Relaxed point defects in NbSbOs (F-43m)

Each is one defect in a periodic cell, named by the atoms that it adds and removes. Nearby atoms may have rearranged, and its site needn't be the most stable one. Unless it was free, the lattice is the bulk crystal's, which may come from another functional.

Nb in place of one Sb atom (Nb17Os16Sb15, charge -2), relaxed in r2SCAN:
48
Lattice="-6.1999 6.1999 -6.1999 6.1999 6.1999 -6.1999 -6.1999 -6.1999 -6.1999" pbc="T T T"
Sb -3.107 3.093 -15.491
Nb -3.108 6.205 -15.491
Os -4.661 4.642 -13.937
Sb -9.322 0.01 -12.374
Nb -6.227 -0.005 -12.388
Sb -6.212 3.098 -12.388
Nb -3.108 3.092 -12.395
Sb -0.004 3.089 -12.389
Nb -6.188 6.196 -12.396
Sb -3.096 6.207 -12.405
Sb -0.011 9.29 -12.394
Os -4.645 1.525 -10.859
Os -1.571 4.658 -10.858
Os 1.557 1.594 -10.79
Os -7.773 4.591 -10.79
Os 1.538 7.739 -10.848
Sb -3.107 -3.106 -9.291
Sb -6.212 -0.004 -9.287
Nb -3.109 -0.011 -9.292
Sb -0.004 -0.004 -9.295
Nb -6.187 3.091 -9.291
Sb -3.108 3.094 -9.291
Nb -0.03 3.092 -9.291
Nb 3.092 3.092 -9.289
Nb -3.106 6.194 -9.291
Sb -0.003 6.191 -9.288
Nb 3.091 6.18 -9.292
Nb -0.008 9.29 -9.292
Os -7.773 1.592 -7.791
Os 1.557 4.592 -7.792
Os -4.66 -1.553 -7.74
Os -1.572 1.525 -7.725
Os -4.644 4.659 -7.725
Os -1.554 7.738 -7.74
Os 4.646 7.738 -7.737
Nb -3.108 -3.109 -6.178
Nb -6.188 -0.013 -6.187
Sb -3.094 -0.022 -6.174
Nb -3.107 3.093 -6.19
Sb -0.003 3.097 -6.193
Nb 3.091 3.09 -6.203
Sb 3.079 6.177 -6.206
Nb 6.17 6.187 -6.196
Os 1.538 1.537 -4.644
Os -1.555 4.643 -4.646
Os 4.645 4.646 -4.645
Sb -0.011 -0.009 -3.096
Nb -0.008 3.092 -3.092

Os in place of one Nb atom (Nb15Os17Sb16, charge -1), relaxed in r2SCAN:
48
Lattice="-6.1999 6.1999 -6.1999 6.1999 6.1999 -6.1999 -6.1999 -6.1999 -6.1999" pbc="T T T"
Os -4.653 4.621 -13.974
Os -1.58 7.738 -13.979
Nb -9.334 3.062 -12.435
Sb -6.216 3.087 -12.415
Nb -3.097 3.06 -12.397
Sb -3.117 6.184 -12.416
Os -10.912 1.487 -10.914
Os -4.662 1.538 -10.862
Os -1.58 4.628 -10.854
Os -4.653 7.746 -10.863
Sb 3.043 3.047 -9.354
Nb -9.334 -0.034 -9.339
Sb -6.216 -0.015 -9.313
Nb -3.097 0.002 -9.34
Sb -0.016 -0.015 -9.289
Nb -6.245 3.095 -9.305
Sb -3.159 3.126 -9.274
Nb -0.046 3.071 -9.33
Nb -3.135 6.203 -9.296
Sb -0.017 6.184 -9.317
Nb 3.101 6.166 -9.297
Nb 0.013 9.295 -9.328
Os -4.654 -1.573 -7.779
Os -1.58 1.546 -7.773
Os 1.538 4.629 -7.771
Os -1.571 7.738 -7.771
Os -4.716 4.684 -7.717
Sb -6.216 -3.089 -6.215
Nb -6.216 -0.017 -6.217
Sb -3.117 -0.016 -6.216
Nb -0.016 -0.017 -6.218
Sb -6.216 3.056 -6.215
Nb -3.135 3.105 -6.198
Sb -0.017 3.083 -6.216
Nb 3.101 3.103 -6.234
Sb -3.111 6.186 -6.214
Nb -0.016 6.183 -6.217
Sb 3.078 6.184 -6.216
Os -1.58 -1.578 -4.662
Os -4.653 1.538 -4.654
Os -1.571 4.629 -4.662
Os 4.682 4.681 -4.717
Sb 3.125 3.125 -3.155
Sb -0.016 -0.015 -3.145
Sb -3.075 3.045 -3.076
Nb 0.014 3.072 -3.105
Os -1.518 1.484 -1.519
Os -0.017 -0.016 -0.016

Os in place of one Nb atom (Nb15Os17Sb16, charge +2, atomic moments summing to 2.8 μB), relaxed in r2SCAN:
48
Lattice="-6.1999 6.1999 -6.1999 6.1999 6.1999 -6.1999 -6.1999 -6.1999 -6.1999" pbc="T T T"
Os -4.652 4.617 -13.971
Nb -9.327 3.068 -12.445
Sb -6.22 3.088 -12.412
Nb -3.103 3.07 -12.388
Sb -0.022 3.129 -12.41
Nb -6.216 6.183 -12.417
Sb -3.12 6.185 -12.415
Os -4.665 1.543 -10.857
Os -7.777 4.619 -10.87
Os -1.577 4.634 -10.854
Os -1.489 10.896 -10.932
Sb 3.038 3.044 -9.356
Nb -9.327 -0.044 -9.332
Sb -6.22 -0.012 -9.312
Nb -3.103 0.012 -9.33
Sb -0.022 -0.01 -9.271
Nb -6.262 3.093 -9.307
Sb -3.161 3.126 -9.274
Nb -0.061 3.074 -9.326
Nb -3.127 6.214 -9.302
Sb -0.021 6.183 -9.317
Nb 0.002 9.292 -9.326
Os -4.652 -1.571 -7.783
Os -7.777 1.531 -7.781
Os -1.577 1.546 -7.766
Os 1.536 4.624 -7.776
Os -1.555 7.744 -7.778
Os -4.726 4.691 -7.709
Nb -6.216 -0.017 -6.217
Sb -3.12 -0.015 -6.216
Sb -6.22 3.041 -6.219
Nb -3.127 3.098 -6.186
Sb -0.021 3.083 -6.217
Nb 3.098 3.096 -6.243
Os -6.207 6.182 -6.219
Sb -3.082 6.185 -6.216
Nb -0.019 6.183 -6.217
Sb 3.05 6.186 -6.214
Os -4.727 -4.726 -4.726
Os -4.652 1.535 -4.651
Os 1.548 1.549 -4.665
Os -1.555 4.622 -4.656
Sb -0.02 -0.019 -3.159
Sb 3.126 3.128 -3.158
Nb -3.102 -0.043 -3.104
Sb -3.074 3.042 -3.072
Nb 0.002 3.074 -3.108
Os -1.489 1.469 -1.504

Os in place of one Sb atom (Nb16Os17Sb15, charge +1, atomic moments summing to 1.9 μB), relaxed in r2SCAN:
48
Lattice="-6.1999 6.1999 -6.1999 6.1999 6.1999 -6.1999 -6.1999 -6.1999 -6.1999" pbc="T T T"
Nb -3.108 6.18 -15.491
Os -1.65 7.833 -14.033
Os -7.752 1.538 -13.935
Os -4.663 4.646 -13.938
Sb -9.316 0.005 -12.378
Nb -6.216 -0.005 -12.388
Sb -6.212 3.099 -12.383
Nb -3.108 3.091 -12.395
Sb -0.002 3.086 -12.381
Nb -6.2 6.196 -12.396
Sb -3.101 6.204 -12.401
Nb 0.001 6.186 -12.387
Sb -0.013 9.286 -12.399
Os -4.656 1.533 -10.85
Os -1.561 4.652 -10.851
Os -7.752 -1.552 -10.845
Os -7.843 4.555 -10.756
Os 1.534 7.733 -10.847
Os -1.55 10.847 -10.849
Os 1.635 1.634 -10.748
Sb -3.107 -3.106 -9.292
Sb -6.213 0.002 -9.284
Nb -3.108 -0.011 -9.292
Sb -0.003 0.001 -9.297
Nb -6.187 3.092 -9.293
Sb -3.107 3.094 -9.291
Nb -0.029 3.092 -9.29
Os 3.092 3.094 -9.291
Sb -6.211 6.187 -9.297
Nb -3.107 6.193 -9.292
Sb -0.003 6.186 -9.284
Nb 3.092 6.197 -9.292
Nb -0.008 9.291 -9.292
Sb 3.093 9.291 -9.292
Os 1.626 4.556 -7.826
Os -4.664 -1.554 -7.736
Os -1.562 1.533 -7.733
Os -4.654 4.651 -7.733
Os 4.65 7.734 -7.737
Nb -3.106 -3.108 -6.201
Sb -3.1 -0.017 -6.18
Nb -3.108 3.092 -6.191
Sb -0.004 3.099 -6.197
Nb 3.09 3.092 -6.183
Sb 3.084 6.183 -6.201
Nb 6.183 6.186 -6.197
Os 1.534 1.537 -4.649
Nb -0.008 3.092 -3.092

Os in place of one Sb atom (Nb16Os17Sb15, charge -1), relaxed in r2SCAN:
48
Lattice="-6.1999 6.1999 -6.1999 6.1999 6.1999 -6.1999 -6.1999 -6.1999 -6.1999" pbc="T T T"
Sb -3.114 3.096 -15.491
Os -7.764 1.554 -13.943
Os -4.667 4.647 -13.931
Nb -6.211 0 -12.387
Sb -3.102 0.011 -12.373
Nb -9.321 3.046 -12.37
Sb -6.221 3.096 -12.37
Nb -3.1 3.104 -12.391
Sb -0.01 3.088 -12.397
Nb -6.192 6.186 -12.389
Sb -3.087 6.22 -12.416
Sb -0.013 9.292 -12.402
Nb -0.01 12.387 -12.4
Os -10.85 1.518 -10.872
Os -1.542 4.662 -10.862
Os -7.761 -1.554 -10.835
Os -4.632 1.55 -10.834
Os 1.537 7.736 -10.849
Os -1.558 10.838 -10.849
Os -7.858 4.508 -10.711
Nb -9.309 0.032 -9.336
Sb -6.213 0.003 -9.29
Nb -3.098 -0.007 -9.281
Sb -0.007 -0.007 -9.301
Nb -6.166 3.082 -9.284
Sb -3.057 3.093 -9.289
Nb 0.089 3.103 -9.292
Os 3.016 3.085 -9.28
Sb -6.222 6.172 -9.295
Nb -3.101 6.189 -9.304
Sb -0.014 6.202 -9.286
Nb -0.009 9.293 -9.293
Nb 3.072 6.159 -9.244
Os -7.819 1.64 -7.841
Os 4.639 7.739 -7.751
Os -4.66 -1.554 -7.742
Os -1.542 1.518 -7.718
Os -4.632 4.637 -7.747
Os 1.529 4.688 -7.701
Nb -6.192 -0.003 -6.199
Sb -3.088 -0.038 -6.159
Nb -3.099 3.081 -6.196
Sb -0.01 3.101 -6.186
Nb 3.084 3.137 -6.242
Sb -3.103 6.179 -6.206
Os 1.53 1.529 -4.651
Nb -0.009 3.091 -3.095
Sb 3.087 3.094 -3.103

Os in place of one Sb atom (Nb16Os17Sb15, charge -3, atomic moments summing to 1.8 μB), loosely relaxed in r2SCAN:
48
Lattice="-6.1999 6.1999 -6.1999 6.1999 6.1999 -6.1999 -6.1999 -6.1999 -6.1999" pbc="T T T"
Os -1.553 1.54 -13.938
Os -4.66 4.642 -13.945
Os -1.538 7.729 -13.935
Sb -9.315 -0.003 -12.388
Nb -6.218 -0.006 -12.392
Sb -3.114 -0.004 -12.389
Sb -6.211 3.094 -12.391
Nb -3.107 3.094 -12.392
Sb -0.007 3.091 -12.388
Nb -6.203 6.188 -12.391
Sb -3.103 6.198 -12.395
Nb -0.001 6.191 -12.396
Sb -0.008 9.293 -12.39
Nb -9.301 3.08 -12.322
Os -1.552 -1.552 -10.847
Os -4.65 1.547 -10.838
Os 1.537 1.542 -10.841
Os -7.756 4.637 -10.839
Os -1.567 4.648 -10.849
Os 1.541 7.738 -10.842
Sb -6.205 -0.011 -9.293
Nb -3.106 -0.009 -9.29
Sb -0.007 -0.003 -9.292
Nb -9.293 0.068 -9.301
Nb -6.253 3.083 -9.293
Sb -3.096 3.094 -9.29
Nb 0.064 3.104 -9.286
Os 3.061 3.092 -9.279
Nb 3.087 6.107 -9.279
Nb -3.109 6.19 -9.296
Sb -0.012 6.198 -9.293
Nb -0.008 9.293 -9.295
Sb 3.093 9.29 -9.29
Os -4.655 -1.564 -7.744
Os -1.566 1.533 -7.733
Os -4.65 4.642 -7.742
Os 1.508 4.672 -7.716
Os -1.559 7.744 -7.746
Nb 3.095 3.103 -6.291
Sb -3.102 -0.014 -6.183
Nb -3.107 3.089 -6.194
Sb -0.01 3.095 -6.188
Nb 6.185 6.191 -6.193
Os 1.535 1.538 -4.647
Os -1.559 4.64 -4.641
Sb -0.012 -0.009 -3.091
Nb -0.008 3.089 -3.093
Sb 3.092 3.093 -3.102

Os in place of one Sb atom (Nb16Os17Sb15, charge -2, atomic moments summing to 0.9 μB), relaxed in r2SCAN:
48
Lattice="-6.1999 6.1999 -6.1999 6.1999 6.1999 -6.1999 -6.1999 -6.1999 -6.1999" pbc="T T T"
Nb -3.093 6.241 -15.486
Os -1.557 7.745 -13.956
Os -4.661 4.64 -13.94
Sb -9.316 0 -12.383
Sb -3.113 -0.007 -12.392
Nb -0.009 -0.002 -12.389
Nb -9.304 3.093 -12.358
Sb -6.212 3.091 -12.389
Nb -3.107 3.092 -12.393
Sb 0 3.093 -12.385
Nb -6.204 6.183 -12.39
Sb -3.1 6.197 -12.394
Sb -0.009 9.293 -12.393
Os -4.65 1.541 -10.844
Os 1.588 1.587 -10.802
Os -7.788 4.602 -10.815
Os -1.564 4.645 -10.846
Os 1.54 7.736 -10.844
Sb -6.206 -0.01 -9.295
Nb -3.105 -0.009 -9.293
Sb 0.001 0.002 -9.294
Nb -6.234 3.079 -9.292
Sb -3.105 3.094 -9.289
Nb 0.025 3.109 -9.281
Os 3.086 3.096 -9.275
Nb 3.077 6.124 -9.284
Nb -3.111 6.19 -9.294
Sb -0.012 6.2 -9.294
Nb -0.008 9.295 -9.295
Sb 3.092 9.287 -9.289
Os -4.656 -1.56 -7.749
Os -1.565 1.534 -7.735
Os -4.65 4.649 -7.735
Os 1.521 4.655 -7.733
Os -1.562 7.746 -7.749
Os 4.65 7.737 -7.736
Nb 3.086 3.096 -6.275
Nb -6.2 -0.006 -6.201
Sb -3.1 -0.014 -6.183
Nb -3.108 3.09 -6.193
Sb -0.01 3.092 -6.187
Nb -0.019 6.189 -6.198
Os 1.534 1.533 -4.652
Os 4.651 4.65 -4.652
Os -1.56 4.64 -4.639
Sb -0.016 -0.015 -3.093
Nb -0.008 3.088 -3.093
Sb 3.092 3.094 -3.109

Os in place of one Sb atom (Nb16Os17Sb15, charge -4, atomic moments summing to 2.7 μB), relaxed in r2SCAN:
48
Lattice="-6.1999 6.1999 -6.1999 6.1999 6.1999 -6.1999 -6.1999 -6.1999 -6.1999" pbc="T T T"
Nb -3.107 6.293 -15.493
Os -7.757 1.545 -13.943
Os -4.659 4.641 -13.944
Os -1.52 7.708 -13.907
Sb -9.312 -0.006 -12.39
Nb -6.218 -0.003 -12.387
Sb -3.111 -0.007 -12.391
Sb -6.207 3.096 -12.391
Nb -3.108 3.092 -12.389
Sb -0.009 3.091 -12.391
Nb -6.197 6.196 -12.396
Sb -3.103 6.195 -12.392
Nb 0.003 6.187 -12.386
Sb -0.007 9.292 -12.39
Nb -9.308 3.09 -12.291
Os 1.504 1.506 -10.877
Os -7.721 4.674 -10.874
Os -7.757 -1.559 -10.84
Os -4.65 1.542 -10.842
Os -1.564 4.643 -10.843
Os 1.54 7.741 -10.841
Os -1.556 10.841 -10.841
Sb -6.206 -0.007 -9.289
Nb -3.108 -0.006 -9.292
Sb -0.009 -0.007 -9.293
Nb -6.297 3.09 -9.293
Sb -3.106 3.093 -9.291
Nb 0.086 3.093 -9.29
Os 3.088 3.092 -9.288
Nb 3.09 6.087 -9.29
Nb -3.108 6.188 -9.293
Sb -0.009 6.195 -9.289
Nb -0.008 9.292 -9.292
Sb 3.092 9.292 -9.291
Os -4.659 -1.56 -7.742
Os -1.564 1.54 -7.74
Os -4.65 4.642 -7.741
Os 1.5 4.681 -7.702
Os 4.644 7.742 -7.743
Nb 3.09 3.093 -6.297
Sb -3.102 -0.008 -6.188
Nb -3.108 3.091 -6.196
Sb -0.009 3.095 -6.189
Nb 6.181 6.186 -6.198
Os 1.539 1.542 -4.642
Sb -0.007 -0.006 -3.093
Nb -0.008 3.092 -3.092
Sb 3.092 3.093 -3.093

Sb in place of one Os atom (Nb16Os15Sb17, charge +1, atomic moments summing to 1.7 μB), relaxed in r2SCAN:
48
Lattice="-6.1999 6.1999 -6.1999 6.1999 6.1999 -6.1999 -6.1999 -6.1999 -6.1999" pbc="T T T"
Nb -6.14 6.145 -18.538
Sb -6.269 6.016 -15.46
Os -4.636 4.577 -13.933
Sb -6.201 3.069 -12.391
Nb -3.131 3.088 -12.395
Nb -6.18 6.179 -12.404
Sb -3.113 6.194 -12.437
Nb -3.112 9.28 -12.379
Os -4.652 1.52 -10.858
Os -1.574 4.685 -10.85
Os -4.649 7.718 -10.855
Os -1.594 10.765 -10.87
Sb 1.549 1.822 -10.797
Nb -9.345 -0.069 -9.35
Sb -6.229 -0.011 -9.316
Nb -3.113 -0.027 -9.326
Nb -6.158 3.086 -9.324
Sb -3.1 3.064 -9.327
Sb -6.183 6.194 -9.267
Nb -3.113 6.176 -9.309
Sb -0.002 6.238 -9.309
Nb -0.018 9.241 -9.288
Sb -3.122 9.264 -9.3
Nb -0.116 3.271 -9.176
Os -4.634 -1.518 -7.773
Os -7.773 1.538 -7.79
Os -1.522 1.533 -7.784
Os -4.655 4.577 -7.782
Os -7.727 -4.658 -7.727
Os 1.532 4.687 -7.738
Os -1.574 7.731 -7.732
Nb -3.01 -2.958 -6.295
Sb -6.337 -2.926 -6.347
Sb -3.092 0.03 -6.206
Nb -6.212 0.054 -6.227
Nb -3.083 3.048 -6.226
Sb -6.211 3.082 -6.214
Sb 0.023 3.064 -6.198
Sb -3.056 6.044 -6.247
Nb 0.004 6.176 -6.188
Sb 3.132 6.191 -6.195
Os -1.514 -1.512 -4.671
Os -4.648 1.548 -4.661
Os -1.514 4.572 -4.649
Nb -3.084 0.064 -3.089
Sb -3.089 3.081 -3.102
Nb 0.01 3.083 -3.131
Sb -2.929 -2.886 -2.948

Sb in place of one Os atom (Nb16Os15Sb17, charge +3), relaxed in r2SCAN:
48
Lattice="-6.1999 6.1999 -6.1999 6.1999 6.1999 -6.1999 -6.1999 -6.1999 -6.1999" pbc="T T T"
Sb -6.267 6.027 -15.463
Os -7.778 1.535 -13.922
Os -4.628 4.586 -13.947
Sb -6.187 3.07 -12.388
Nb -3.138 3.073 -12.384
Nb -6.175 6.187 -12.403
Sb -3.111 6.186 -12.434
Nb -3.115 9.268 -12.373
Nb -12.305 -0.051 -12.314
Os -4.648 1.516 -10.855
Os -4.651 7.706 -10.854
Os -1.58 10.766 -10.871
Os -1.565 4.676 -10.842
Nb -9.394 -0.049 -9.394
Sb -6.227 -0.022 -9.31
Nb -3.111 -0.024 -9.328
Nb -6.161 3.074 -9.323
Sb -3.113 3.068 -9.316
Sb -6.188 6.185 -9.269
Nb -3.124 6.185 -9.304
Sb -0.004 6.242 -9.3
Nb -0.009 9.244 -9.294
Sb -3.12 9.263 -9.315
Nb -0.137 3.282 -9.166
Os -4.635 -1.533 -7.758
Os -7.778 1.53 -7.79
Os -1.521 1.535 -7.785
Os -4.669 4.586 -7.762
Os 1.539 4.667 -7.753
Os -7.717 -4.67 -7.716
Sb -6.387 -2.896 -6.387
Nb -2.961 -2.916 -6.346
Sb -3.094 0.041 -6.204
Nb -6.205 0.059 -6.211
Nb -3.086 3.044 -6.212
Sb -6.212 3.07 -6.212
Sb 0.023 3.064 -6.193
Sb -3.032 6.024 -6.238
Nb 0.011 6.176 -6.18
Sb 3.13 6.177 -6.195
Sb -4.656 -4.289 -4.664
Os -1.535 -1.525 -4.662
Os -4.648 1.547 -4.654
Os -1.517 4.566 -4.637
Nb -3.092 0.055 -3.097
Sb -3.084 3.069 -3.091
Nb 0.018 3.068 -3.136
Sb -2.917 -2.91 -2.924

Sb in place of one Os atom (Nb16Os15Sb17, charge -1), relaxed in r2SCAN:
48
Lattice="-6.1999 6.1999 -6.1999 6.1999 6.1999 -6.1999 -6.1999 -6.1999 -6.1999" pbc="T T T"
Nb -3.127 6.109 -15.506
Sb -6.324 5.929 -15.389
Os -7.791 1.533 -13.909
Os -1.515 1.55 -13.902
Os -4.625 4.567 -13.919
Sb -3.103 0.012 -12.394
Sb -6.24 3.086 -12.387
Nb -3.121 3.106 -12.382
Nb -6.178 6.186 -12.388
Sb -3.118 6.215 -12.429
Sb -0.013 9.272 -12.406
Nb -0.071 12.271 -12.428
Os -4.672 1.549 -10.867
Os -4.644 7.745 -10.851
Os -1.619 10.769 -10.887
Sb 1.373 1.563 -10.787
Os -1.605 4.717 -10.836
Sb -3.122 -3.117 -9.266
Sb -6.239 0.019 -9.336
Nb -3.137 -0.02 -9.336
Nb -6.181 3.123 -9.319
Sb -3.111 3.076 -9.325
Nb -3.118 6.193 -9.289
Sb -0.012 6.237 -9.309
Nb -0.031 9.219 -9.267
Nb -0.114 3.263 -9.222
Os -4.637 -1.459 -7.81
Os -1.518 1.542 -7.804
Os -7.79 1.559 -7.806
Os -4.654 4.592 -7.767
Os 1.539 4.702 -7.746
Sb -6.277 -2.86 -6.32
Nb -6.229 0.071 -6.253
Nb -3.154 -3.039 -6.164
Sb -3.078 0.012 -6.214
Nb -3.077 3.039 -6.232
Sb 0.032 3.064 -6.225
Nb 3.08 3.097 -6.219
Sb -3.043 6.057 -6.204
Nb 0.001 6.174 -6.2
Os -1.482 -1.458 -4.664
Os -4.647 1.548 -4.66
Os -1.495 4.557 -4.657
Sb -3.005 -2.928 -3.091
Sb 0.03 0.03 -3.068
Nb -3.076 0.057 -3.08
Sb -3.077 3.075 -3.096
Nb 0.016 3.113 -3.121

Sb in place of one Os atom (Nb16Os15Sb17, charge -3), relaxed in r2SCAN:
48
Lattice="-6.1999 6.1999 -6.1999 6.1999 6.1999 -6.1999 -6.1999 -6.1999 -6.1999" pbc="T T T"
Os -4.662 4.656 -13.978
Sb -0.2 3.181 -12.487
Nb -9.209 3.143 -12.426
Sb -6.183 3.094 -12.403
Nb -3.159 3.134 -12.443
Sb -3.121 6.235 -12.437
Nb -0.016 6.21 -12.407
Nb -3.086 9.296 -12.395
Sb 0.018 9.326 -12.371
Os -4.65 1.54 -10.858
Os -7.653 4.697 -10.864
Os -1.639 4.699 -10.852
Os -4.65 7.74 -10.855
Sb 1.547 1.609 -10.822
Sb -0.18 -0.1 -9.254
Nb -9.223 -0.024 -9.29
Sb -6.185 -0.008 -9.306
Nb -3.153 -0.046 -9.269
Nb -6.13 3.134 -9.265
Sb -3.119 3.094 -9.309
Nb -0.107 3.16 -9.262
Nb -3.083 6.193 -9.304
Sb 0.019 6.185 -9.341
Sb -3.124 9.257 -9.273
Nb -0.023 9.28 -9.299
Sb -9.082 3.199 -9.216
Os 1.559 4.632 -7.777
Os -1.478 7.743 -7.786
Os 4.567 7.738 -7.794
Os -4.661 -1.571 -7.734
Os -7.663 1.537 -7.72
Os -1.619 1.543 -7.729
Os -4.632 4.661 -7.734
Sb -3.115 -0.021 -6.169
Nb -0.013 -0.009 -6.207
Nb -3.076 3.085 -6.214
Sb 0.026 3.055 -6.23
Sb -2.934 6.124 -6.249
Nb 0.044 6.155 -6.24
Sb 3.09 6.193 -6.205
Nb 6.136 6.189 -6.204
Os -4.648 1.552 -4.658
Os -1.463 4.589 -4.653
Os 4.557 4.59 -4.664
Nb -3.082 0.011 -3.104
Sb 0.023 0.032 -3.068
Sb -3.116 3.121 -3.138
Nb -0.012 3.096 -3.115

Sb in place of one Os atom (Nb16Os15Sb17, charge +2, atomic moments summing to 0.8 μB), relaxed in r2SCAN:
48
Lattice="-6.1999 6.1999 -6.1999 6.1999 6.1999 -6.1999 -6.1999 -6.1999 -6.1999" pbc="T T T"
Nb -6.14 6.147 -18.527
Sb -6.275 6.015 -15.472
Os -7.778 1.539 -13.925
Os -1.539 1.539 -13.937
Os -4.631 4.589 -13.944
Sb -6.193 3.073 -12.39
Nb -3.133 3.081 -12.397
Nb -6.173 6.185 -12.405
Sb -3.106 6.19 -12.433
Nb -3.113 9.275 -12.376
Os -4.649 1.52 -10.858
Os -4.649 7.709 -10.855
Os -1.594 10.761 -10.871
Sb 1.541 1.847 -10.807
Os -1.559 4.674 -10.85
Nb -9.359 -0.054 -9.364
Sb -6.224 -0.016 -9.313
Nb -3.115 -0.024 -9.327
Nb -6.157 3.08 -9.319
Sb -3.103 3.066 -9.328
Sb -6.188 6.187 -9.267
Nb -3.118 6.18 -9.309
Sb -0.002 6.243 -9.304
Nb -0.017 9.242 -9.294
Sb -3.124 9.261 -9.303
Nb -0.127 3.285 -9.162
Os -4.632 -1.528 -7.763
Os -7.764 1.53 -7.782
Os -1.515 1.538 -7.789
Os -4.654 4.583 -7.774
Os 1.532 4.685 -7.737
Sb -6.353 -2.936 -6.371
Nb -2.989 -2.942 -6.308
Nb -6.203 0.049 -6.219
Sb -3.09 0.036 -6.209
Nb -3.083 3.047 -6.22
Sb -6.21 3.081 -6.216
Sb 0.024 3.066 -6.192
Sb -3.046 6.036 -6.239
Nb 0.007 6.181 -6.185
Sb 3.13 6.186 -6.197
Os -1.526 -1.518 -4.672
Os -4.648 1.55 -4.661
Os -1.516 4.573 -4.642
Nb -3.089 0.06 -3.094
Sb -3.092 3.082 -3.103
Nb 0.008 3.075 -3.137
Sb -2.925 -2.898 -2.933

Sb in place of one Os atom (Nb16Os15Sb17, charge +4, atomic moments summing to 2.5 μB), relaxed in r2SCAN:
48
Lattice="-6.1999 6.1999 -6.1999 6.1999 6.1999 -6.1999 -6.1999 -6.1999 -6.1999" pbc="T T T"
Sb -6.33 6.056 -15.372
Sb -2.96 9.438 -15.359
Os -7.749 1.563 -13.957
Os -4.636 4.633 -13.939
Nb -6.168 0.007 -12.395
Sb -3.108 0.003 -12.398
Sb -6.19 3.093 -12.397
Nb -3.134 3.088 -12.398
Nb -6.186 6.203 -12.374
Sb -3.099 6.199 -12.391
Nb -3.106 9.292 -12.369
Os -4.649 1.546 -10.855
Os -4.649 7.745 -10.855
Os -1.558 10.837 -10.87
Os -7.744 -1.559 -10.838
Os -1.55 4.651 -10.836
Sb -6.191 0.004 -9.307
Nb -3.133 0.006 -9.314
Nb -6.162 3.089 -9.311
Sb -3.108 3.093 -9.31
Sb -6.197 6.2 -9.312
Nb -3.111 6.201 -9.336
Sb 0.003 6.213 -9.306
Sb -3.105 9.294 -9.313
Nb 0.008 9.262 -9.309
Nb -9.219 -0.075 -9.224
Nb -0.082 3.184 -9.22
Os -4.634 -1.536 -7.77
Os -1.55 1.566 -7.751
Os -4.66 4.634 -7.769
Os -7.74 1.529 -7.744
Os 1.533 4.664 -7.738
Sb -6.333 -2.967 -6.35
Nb -3.013 -3.014 -6.284
Sb -2.973 6.061 -6.334
Nb 6.118 6.123 -6.279
Nb -6.187 0.029 -6.199
Sb -3.1 0.013 -6.202
Sb -6.195 3.091 -6.2
Nb -3.108 3.064 -6.2
Sb 0.004 3.095 -6.191
Os -1.544 -1.545 -4.673
Os -4.649 1.548 -4.656
Sb -4.649 -4.637 -4.649
Nb -3.109 0.032 -3.11
Sb -3.104 3.091 -3.106
Nb 0.006 3.093 -3.142
Os -1.559 1.531 -1.565

One interstitial Nb atom (Nb37Os36Sb36, charge +5), relaxed in r2SCAN:
109
Lattice="0 -6.1999 12.3999 12.3999 0 6.1999 -6.1999 12.3999 0" pbc="T T T"
Sb -3.094 6.207 0.03
Os 1.542 1.562 1.556
Os -1.537 4.656 1.552
Sb -0.006 0.007 3.078
Nb 3.105 0.009 3.105
Sb 6.196 0 3.1
Nb 0.009 3.102 3.081
Sb 3.111 3.102 3.09
Nb -3.091 6.205 3.111
Sb -0.009 6.214 3.11
Nb 3.099 6.201 3.1
Sb -3.099 9.299 3.121
Nb -0.001 9.304 3.114
Os 1.579 4.682 4.624
Os 4.652 7.758 4.645
Os 1.547 10.854 4.647
Os 1.545 -1.544 4.659
Os -1.549 1.557 4.695
Os 4.655 1.566 4.65
Os -1.549 7.756 4.672
Nb 0.075 -0.065 6.13
Sb 0.076 3.185 6.126
Sb 3.13 0.015 6.203
Nb 6.215 0.001 6.196
Sb 9.306 0 6.183
Nb 3.13 3.102 6.201
Sb 6.219 3.096 6.199
Nb 9.315 3.095 6.195
Sb -3.096 6.222 6.217
Nb 0.004 6.224 6.208
Sb 3.113 6.209 6.207
Nb 6.206 6.205 6.203
Nb -3.091 9.304 6.216
Sb 0.001 9.316 6.207
Nb 3.098 9.303 6.196
Sb 6.189 9.295 6.212
Nb 6.198 12.398 6.2
Nb -1.556 1.54 7.745
Os 1.508 1.554 7.749
Os 7.771 1.551 7.745
Os 4.662 4.642 7.74
Os 1.546 7.749 7.742
Os 4.649 -1.533 7.754
Os -1.551 4.607 7.757
Os -4.655 7.75 7.765
Os 7.755 7.76 7.76
Os 4.641 10.857 7.753
Nb -0.001 -3.125 9.3
Sb 3.107 -3.096 9.294
Nb 6.201 -3.099 9.298
Nb 3.125 0 9.299
Sb 6.209 0.009 9.288
Nb 9.308 -0.002 9.273
Sb 3.126 3.094 9.295
Nb 6.212 3.092 9.295
Sb 9.314 3.098 9.277
Nb -3.099 6.218 9.308
Sb -0.007 6.224 9.296
Nb 3.104 6.195 9.294
Sb 6.199 6.2 9.297
Sb 3.105 9.288 9.29
Nb 6.195 9.298 9.305
Sb 0.075 -0.073 9.378
Sb -3.181 3.179 9.378
Nb 0.072 3.167 9.375
Os 7.725 -1.582 10.82
Os 4.652 1.538 10.846
Os -1.554 1.553 10.81
Os -1.562 7.747 10.845
Os 1.572 -1.572 10.874
Os 1.547 4.647 10.851
Os -4.681 4.677 10.88
Os 7.751 4.65 10.852
Os 4.644 7.741 10.855
Sb 9.222 -0.084 12.316
Nb 9.231 3.17 12.331
Sb -0.008 -3.108 12.396
Nb 3.1 -3.101 12.4
Sb 6.189 -3.111 12.399
Nb 9.3 -3.136 12.398
Nb 0.001 0 12.424
Sb 3.096 0.007 12.408
Nb 6.181 -0.006 12.4
Nb -3.101 3.102 12.43
Sb -0.016 3.097 12.428
Nb 3.094 3.087 12.405
Sb 6.174 3.087 12.403
Sb -3.101 6.21 12.414
Nb -0.011 6.197 12.405
Sb 3.099 6.184 12.404
Nb 6.195 6.19 12.408
Sb 6.192 9.273 12.409
Os 7.746 -4.655 13.939
Os 4.655 -1.542 13.938
Os 10.85 -1.506 13.948
Os 1.536 1.548 13.948
Os 7.793 1.551 13.946
Os -1.567 4.649 13.958
Os 4.643 4.633 13.952
Nb 6.203 -3.103 15.489
Sb 9.304 -3.127 15.482
Sb 6.176 0.005 15.493
Sb 3.083 3.094 15.5
Nb 6.173 3.095 15.503
Nb 3.094 6.186 15.499
Sb 6.186 6.192 15.492
Nb 9.232 -0.067 15.571
Os 10.854 -4.646 17.036
Os 7.759 -1.545 17.043
